Relaxed structures from a DFT study of amorphous Al2Y; melt-quenched

They can include metastable forms, forms that only their symmetry keeps from distorting, and reference structures, such as a clean host or a free molecule. Many lattices were held, and may come from another functional. Learned potentials proposed many of the starting structures, and made any amorphous part.

A cell of the glass (94 Al and 47 Y atoms), relaxed in PBEsol with its volume free:
141
Lattice="14.4371 0 0 0 14.4371 0 0 0 14.4371" pbc="T T T"
Y 6.719 3.862 0.518
Al 2.395 7.346 0.514
Al 12.57 8.949 0.482
Al 8.637 6.345 0.634
Y 5.593 7.576 0.669
Y 2.167 2.849 0.89
Y 9.89 13.861 1.056
Al 0.291 0.295 1.23
Al 4.973 12.984 1.194
Al 13.85 4.741 1.37
Y 9.236 9.2 1.414
Al 6.845 0.578 1.555
Al 11.832 1.586 1.651
Y 13.856 11.358 1.849
Y 11.363 6.597 2.041
Al 2.905 0.232 2.064
Al 4.752 2.102 2.091
Al 9.047 2.345 2.14
Al 2.15 9.985 2.058
Al 4.912 10.331 2.059
Al 4.464 4.874 2.243
Al 1.833 5.401 2.371
Y 0.103 7.843 2.584
Al 10.803 11.457 2.619
Y 7.445 12.045 2.631
Al 8.933 4.886 2.875
Al 12.505 13.814 2.966
Al 6.641 6.316 3.083
Al 3.172 12.185 3.089
Al 11.372 3.744 3.172
Y 3.82 7.78 3.32
Y 14.104 2.459 3.354
Al 6.861 8.998 3.425
Al 11.836 9.216 3.438
Al 8.162 0.535 3.98
Y 6.59 3.225 4.001
Y 0.893 13.815 4.002
Al 13.355 5.471 4.08
Al 9.182 7.582 4.1
Al 10.827 1.277 4.159
Y 2.909 3.225 4.254
Al 9.87 13.067 4.337
Y 5.054 14.37 4.289
Al 10.773 5.647 4.946
Al 1.897 6.325 4.898
Y 1.31 10.142 4.929
Y 5.081 10.775 5.061
Al 4.823 5.58 5.163
Y 12.428 11.621 5.301
Al 7.822 5.598 5.381
Y 9.075 10.325 5.422
Al 12.991 0.22 5.581
Al 7.391 12.88 5.846
Al 2.729 0.643 5.923
Al 2.952 12.531 5.933
Al 0.448 4.542 5.983
Y 9.208 3.177 6.122
Al 12.234 8.615 6.117
Y 12.253 3.155 6.155
Al 3.451 8.202 6.217
Al 7.088 1.129 6.337
Al 0.574 1.935 6.393
Al 4.72 2.259 6.46
Y 6.383 7.997 6.459
Al 0.395 12.704 6.672
Y 10.204 0.064 6.862
Al 12.735 6.073 6.85
Y 9.642 7.008 7.382
Y 0.867 7.529 7.425
Y 3.046 4.776 7.497
Al 14 10.199 7.487
Y 6.33 4.526 7.712
Al 6.222 11.134 7.77
Y 4.986 13.915 7.771
Al 10.979 10.431 8.003
Al 13.099 1.013 8.169
Y 3.06 10.575 8.226
Al 2.601 1.579 8.337
Al 8.16 9.55 8.322
Al 2.052 13.345 8.632
Al 7.999 1.879 8.688
Al 10.764 2.327 8.809
Al 11.551 4.831 8.814
Al 3.874 7.505 8.764
Y 14.422 3.964 8.896
Al 8.823 4.481 9.119
Y 8.666 12.593 9.091
Al 4.855 2.429 9.345
Y 12.613 7.969 9.408
Y 13.505 12.446 9.368
Al 11.219 14.208 9.552
Al 5.331 9.454 9.837
Al 0.656 0.782 9.93
Al 0.544 9.615 9.881
Al 9.848 8.841 10.003
Al 5.734 12.305 10.12
Al 1.053 6.503 10.194
Y 7.266 7.044 10.189
Al 6.551 0.398 10.324
Al 10.237 6.345 10.404
Al 2.155 2.887 10.614
Y 3.966 5.326 10.797
Al 11.041 10.957 10.88
Al 1.858 11.654 11.002
Y 3.593 14.414 11.074
Y 12.874 2.142 11.234
Al 10.368 3.789 11.246
Y 9.424 1.065 11.332
Y 6.928 3.24 11.409
Al 12.681 5.432 11.374
Y 7.727 10.398 11.464
Y 2.55 8.569 11.779
Al 11.949 13.446 11.874
Al 0.266 13.607 12.001
Al 4.413 11.263 12.122
Al 14.017 7.888 12.207
Al 9.424 12.746 12.173
Al 5.449 8.484 12.278
Y 13.636 10.848 12.427
Al 8.756 5.475 12.544
Al 3.84 2.942 12.661
Al 6.171 5.852 12.741
Al 1.404 1.38 12.838
Y 0.971 4.863 12.806
Y 10.764 8.039 12.77
Y 6.628 13.512 13.094
Al 7.851 8.06 13.226
Al 11.43 1.064 13.554
Al 8.45 1.628 13.988
Al 3.818 5.27 14.043
Al 12.937 6.346 14.036
Al 4.26 0.778 14.143
Al 11.19 11.16 14.065
Al 3.662 9.702 14.232
Al 6.272 10.51 14.24
Y 2.203 12.506 14.167
Al 13.743 2.444 14.289
Y 10.77 3.923 14.307
Al 0.837 9.385 14.287
Al 8.586 11.544 14.262
Al 12.98 13.349 14.279

A cell of the glass (94 Al and 47 Y atoms), relaxed in PBEsol with its volume free:
141
Lattice="14.4378 0 0 0 14.4378 0 0 0 14.4378" pbc="T T T"
Al 1.224 0.973 0.058
Y 9.84 0.456 0.17
Al 10.658 8.349 0.204
Al 8.493 9.745 0.312
Al 4.334 10.509 0.505
Y 6.952 12.404 0.462
Al 12.168 13.053 0.463
Al 12.875 1.188 0.55
Al 0.305 12.646 0.599
Y 4.181 1.673 0.747
Y 0.275 3.814 0.705
Y 13.423 6.951 0.674
Y 4.294 5.437 0.793
Al 6.63 3.388 0.857
Al 9.262 3.349 1.088
Al 10.806 5.668 1.138
Y 12.804 10.265 1.511
Al 10.085 11.656 1.466
Al 3.263 8.376 1.939
Al 6.876 0.71 1.96
Y 6.248 8.522 1.967
Al 4.641 13.49 2.176
Al 2.136 14.39 2.338
Al 1.683 6.158 2.362
Al 0.77 8.75 2.484
Y 11.752 3.156 2.636
Y 2.119 11.365 2.682
Al 6.57 5.508 2.775
Al 8.895 13.622 2.79
Al 11.371 0.104 2.902
Al 14.088 1.093 2.868
Al 5.313 11.156 2.935
Y 10.056 8.462 3.032
Al 13.569 12.869 3.054
Al 9.089 5.336 3.16
Al 8.116 10.865 3.187
Al 5.044 3.45 3.317
Y 1.978 3.006 3.492
Al 13.953 5.052 3.453
Al 13.18 7.832 3.654
Al 11.504 5.927 3.775
Y 8.273 2.452 3.969
Al 4.147 0.913 4.083
Y 4.249 6.731 4.304
Al 14.09 10.616 4.254
Al 7.545 7.348 4.465
Y 11.006 11.504 4.519
Al 3.742 9.726 4.697
Y 6.766 13.259 4.691
Al 6.322 9.634 4.848
Al 3.881 12.693 4.857
Al 13.735 2.616 5.036
Al 1.547 5.594 5.092
Al 11.086 1.892 5.166
Y 1.117 14.301 5.166
Al 12.442 14.029 5.402
Al 9.655 14.099 5.391
Al 10.105 4.398 5.617
Al 3.754 4.119 5.651
Y 1.241 8.424 5.677
Al 5.788 2.332 5.783
Al 12.591 9.105 5.755
Al 1.872 11.297 5.78
Al 8.484 10.655 6.113
Y 13.01 6.091 6.317
Al 2.995 1.767 6.441
Y 9.823 7.588 6.393
Y 6.583 5.537 6.655
Al 7.64 0.761 6.774
Y 13.703 11.826 7.031
Al 12.294 3.295 7.19
Al 4.261 8.308 7.243
Y 0.927 3.745 7.297
Al 6.981 8.576 7.263
Y 5.302 11.138 7.305
Al 13.702 0.949 7.412
Al 8.029 3.123 7.369
Al 3.371 5.855 7.515
Y 4.902 14.252 7.481
Al 11.189 10.004 7.609
Al 10.741 12.568 7.555
Al 2.193 13.009 7.685
Al 7.931 12.88 7.789
Y 10.345 1.141 8.074
Al 13.7 8.877 8.229
Y 4.74 3.258 8.442
Al 1.072 6.9 8.357
Y 10.128 4.899 8.519
Y 2.014 10.069 8.78
Y 8.758 10.265 9.185
Y 1.699 1.142 9.349
Al 13.546 5.456 9.344
Al 8.077 7.109 9.257
Al 12.485 13.898 9.4
Al 5.247 6.045 9.554
Al 0.426 12.775 9.645
Al 7.331 4.31 9.707
Y 11.338 7.713 9.79
Y 12.999 2.45 10.024
Al 6.424 12.464 10.028
Al 9.643 13.03 10.005
Y 7.502 1.135 10.086
Al 3.092 7.518 10.051
Al 4.542 1.036 10.24
Y 5.686 9.178 10.213
Y 12.452 10.929 10.238
Y 1.929 4.595 10.433
Y 3.36 12.728 10.469
Al 9.948 2.875 10.69
Al 11.646 4.893 10.949
Y 0.308 7.922 11.257
Al 10.827 0.457 11.518
Al 9.095 5.364 11.528
Al 0.946 11.216 11.593
Al 3.112 9.809 11.721
Al 6.577 6.49 11.851
Y 9.011 8.349 12.01
Al 7.641 10.918 12.01
Y 5.492 3.349 12.148
Al 3.936 5.947 12.118
Al 2.856 1.117 12.285
Al 0.409 2.527 12.332
Al 8.116 13.548 12.284
Y 13.854 14.098 12.312
Al 13.898 5.096 12.38
Al 5.331 14.156 12.365
Al 5.159 11.415 12.509
Al 12.241 8.936 12.676
Al 11.239 6.44 12.939
Y 10.378 11.587 12.907
Al 8.487 3.022 12.96
Al 13.333 11.261 13.163
Y 11.527 3.396 13.446
Al 2.695 3.683 13.36
Al 6.336 8.899 13.351
Al 1.634 6.387 13.708
Al 3.852 8.099 13.67
Al 6.957 1.063 13.78
Y 2.979 12.975 13.963
Y 1.303 9.679 14.182
Y 8.082 6.052 14.417

A cell of the glass (94 Al and 47 Y atoms), relaxed in PBEsol with its volume free:
141
Lattice="14.4656 0 0 0 14.4656 0 0 0 14.4656" pbc="T T T"
Al 5.46 7.582 0.121
Al 10.145 8.353 0.21
Al 7.781 14.059 0.276
Al 3.975 9.718 0.417
Y 10.655 0.308 0.581
Y 3.524 2.466 0.646
Al 8.299 2.174 0.706
Al 0.699 3.91 0.728
Al 12.85 8.289 0.698
Y 3.03 13.247 0.656
Al 4.948 5.172 0.78
Y 7.938 6.018 0.944
Y 12.047 11.25 1.11
Al 0.872 1.154 1.155
Y 1.021 10.174 1.19
Al 0.164 12.988 1.228
Y 6.235 11.775 1.425
Al 12.833 2.296 1.574
Al 9.219 12.255 1.551
Al 5.463 0.348 1.663
Al 12.842 4.899 1.724
Al 8.663 9.688 1.803
Al 6.142 2.862 2.139
Y 10.208 3.819 2.191
Al 2.73 5.061 2.158
Al 2.96 8.097 2.506
Al 12.921 14.301 2.508
Y 0.392 6.68 2.822
Y 5.966 8.496 2.826
Al 3.652 10.758 2.874
Y 10.963 7.234 2.962
Al 2.728 0.817 3.07
Al 13.283 9.185 3.074
Y 8.02 0.229 3.214
Al 5.885 5.333 3.388
Al 1.824 12.664 3.439
Al 10.677 13.217 3.394
Al 13.786 11.753 3.495
Y 0.745 3.207 3.717
Al 4.618 13.348 3.694
Al 3.937 3.24 3.791
Al 8.495 5.919 4.044
Al 7.871 3.284 4.054
Al 8.277 11.577 4.071
Al 8.591 8.745 4.3
Y 11.454 1.592 4.444
Al 0.097 0.425 4.522
Al 12.493 4.967 4.461
Al 5.747 10.975 4.484
Al 5.593 1.309 4.735
Y 1.259 9.831 4.711
Y 11.197 10.42 4.843
Y 3.347 6.155 4.857
Al 13.232 7.58 5.228
Al 4.162 8.959 5.24
Al 12.49 13.276 5.221
Al 6.416 7.076 5.438
Al 3.285 12.025 5.737
Al 0.519 5.362 5.87
Al 0.583 12.705 5.93
Y 2.797 0.572 6.075
Al 8.032 1.552 6.069
Al 2.76 3.479 6.124
Y 9.918 4.171 6.155
Y 5.773 4.107 6.31
Y 9.768 13.217 6.273
Y 6.161 13.159 6.369
Y 10.252 7.646 6.488
Al 12.939 3.433 6.589
Y 7.155 9.619 6.877
Y 1.567 7.96 7.19
Al 13.051 9.159 7.265
Y 13.34 0.483 7.485
Al 10.368 1.463 7.523
Al 4.625 7.448 7.519
Al 4.178 10.359 7.538
Al 5.561 1.315 7.662
Al 0.64 10.818 7.656
Al 12.469 11.898 7.659
Al 0.784 2.995 7.797
Al 2.866 5.372 7.8
Al 7.629 6.453 7.823
Al 10.174 10.464 7.904
Al 8.176 0.198 8.286
Y 13.307 5.949 8.413
Al 7.939 12.025 8.48
Al 3.979 13.598 8.543
Al 10.187 5.761 8.693
Y 7.666 3.225 8.887
Al 1.381 0.668 9.333
Al 5.422 5.328 9.267
Al 11.542 8.235 9.27
Y 3.514 2.84 9.376
Al 2.452 11.486 9.467
Y 11.451 3.145 9.668
Al 3.206 9.019 9.67
Y 10.823 13.585 9.701
Al 5.858 7.937 9.859
Y 8.796 8.694 10.045
Y 0.015 9.023 10.067
Y 14.203 12.616 10.143
Y 5.531 10.977 10.185
Al 0.157 3.588 10.362
Al 8.267 5.67 10.429
Al 11.535 10.69 10.481
Y 6.427 14.204 10.457
Al 9.028 1.382 10.593
Y 2.642 6.313 10.599
Al 13.385 1.023 10.771
Al 8.615 11.626 10.866
Al 11.111 5.636 11.194
Al 13.948 6.244 11.377
Y 3.17 13.634 11.441
Al 4.695 1.797 12.044
Al 11.126 1.286 12.15
Al 4.482 8.587 12.156
Y 6.089 5.969 12.273
Y 11.842 8.234 12.302
Y 2.124 10.472 12.313
Al 9.265 13.852 12.351
Y 1.452 1.681 12.489
Al 3.695 4.175 12.514
Al 9.034 6.915 12.632
Al 12.077 13.127 12.613
Al 7.394 1.385 12.702
Al 1.125 4.607 12.665
Al 13.421 10.756 12.667
Y 9.205 3.777 12.755
Al 7.141 12.274 12.86
Y 12.751 3.58 13.035
Al 0.232 8.406 13.108
Al 4.732 11.52 13.072
Al 0.52 13.001 13.071
Y 7.276 9.344 13.315
Y 9.99 11.098 13.316
Al 5.336 14.189 13.541
Al 13.368 0.642 13.796
Al 6.303 3.44 13.864
Al 13.883 6.141 14.108
Y 2.618 6.888 14.081
Al 10.925 5.813 14.42
